Relaxed crystal structures

Na3AlBi2 (Ibam), relaxed in r2SCAN+rVV10:
{"group": "Ibam", "cell": {"a": 6.651, "b": 15.221, "c": 6.871}, "sites": [["Na", "4a", 0, 0, 0.25], ["Na", "8j", 0.2646, 0.3255, 0], ["Al", "4b", 0.5, 0, 0.25], ["Bi", "8j", 0.2089, 0.6155, 0]]}

Li3AlAs2 (Ibam), relaxed in r2SCAN+rVV10:
{"group": "Ibam", "cell": {"a": 5.602, "b": 12.841, "c": 5.875}, "sites": [["Li", "4a", 0, 0, 0.25], ["Li", "8j", 0.2567, 0.3193, 0], ["Al", "4b", 0.5, 0, 0.25], ["As", "8j", 0.2334, 0.6175, 0]]}

NaCa2AlSi2 (Ibam), relaxed in r2SCAN+rVV10:
{"group": "Ibam", "cell": {"a": 6.419, "b": 14.103, "c": 6.114}, "sites": [["Na", "4a", 0, 0, 0.25], ["Ca", "8j", 0.2424, 0.3288, 0], ["Al", "4b", 0.5, 0, 0.25], ["Si", "8j", 0.212, 0.6143, 0]]}

Li3AlSb2 (Ibam), relaxed in r2SCAN+rVV10:
{"group": "Ibam", "cell": {"a": 5.865, "b": 13.819, "c": 6.406}, "sites": [["Li", "4a", 0, 0, 0.25], ["Li", "8j", 0.261, 0.3256, 0], ["Al", "4b", 0.5, 0, 0.25], ["Sb", "8j", 0.2366, 0.6215, 0]]}

Li2CuAlAs2 (Ibam), relaxed in r2SCAN+rVV10:
{"group": "Ibam", "cell": {"a": 5.286, "b": 12.827, "c": 5.86}, "sites": [["Cu", "4a", 0, 0, 0.25], ["Li", "8j", 0.2744, 0.3257, 0], ["Al", "4b", 0.5, 0, 0.25], ["As", "8j", 0.238, 0.6212, 0]]}

CuTl2AlP2 (Ibam), relaxed in r2SCAN+rVV10:
{"group": "Ibam", "cell": {"a": 5.342, "b": 17.138, "c": 5.631}, "sites": [["Cu", "4a", 0, 0, 0.25], ["Tl", "8j", 0.2539, 0.3247, 0], ["Al", "4b", 0.5, 0, 0.25], ["P", "8j", 0.2403, 0.5834, 0]]}

Ca2CuAlC2 (Ibam), relaxed in r2SCAN+rVV10:
{"group": "Ibam", "cell": {"a": 5.047, "b": 12.675, "c": 5.202}, "sites": [["Cu", "4a", 0, 0, 0.25], ["Ca", "8j", 0.2766, 0.3299, 0], ["Al", "4b", 0.5, 0, 0.25], ["C", "8j", 0.2155, 0.6013, 0]]}

LiCa2AlC2 (Ibam), relaxed in r2SCAN+rVV10:
{"group": "Ibam", "cell": {"a": 5.293, "b": 11.766, "c": 5.266}, "sites": [["Li", "4a", 0, 0, 0.25], ["Ca", "8j", 0.2823, 0.3266, 0], ["Al", "4b", 0.5, 0, 0.25], ["C", "8j", 0.2191, 0.6001, 0]]}

Na2CuAlSb2 (Ibam), relaxed in r2SCAN+rVV10:
{"group": "Ibam", "cell": {"a": 5.91, "b": 14.813, "c": 6.367}, "sites": [["Cu", "4a", 0, 0, 0.25], ["Na", "8j", 0.2594, 0.3272, 0], ["Al", "4b", 0.5, 0, 0.25], ["Sb", "8j", 0.2471, 0.6101, 0]]}

Li2AuAlAs2 (Ibam), relaxed in r2SCAN+rVV10:
{"group": "Ibam", "cell": {"a": 5.405, "b": 12.907, "c": 6.151}, "sites": [["Au", "4a", 0, 0, 0.25], ["Li", "8j", 0.2998, 0.3308, 0], ["Al", "4b", 0.5, 0, 0.25], ["As", "8j", 0.2061, 0.6276, 0]]}

Li2AuAlP2 (Ibam), relaxed in r2SCAN+rVV10:
{"group": "Ibam", "cell": {"a": 5.353, "b": 12.553, "c": 5.937}, "sites": [["Au", "4a", 0, 0, 0.25], ["Li", "8j", 0.2965, 0.3244, 0], ["Al", "4b", 0.5, 0, 0.25], ["P", "8j", 0.2057, 0.6236, 0]]}
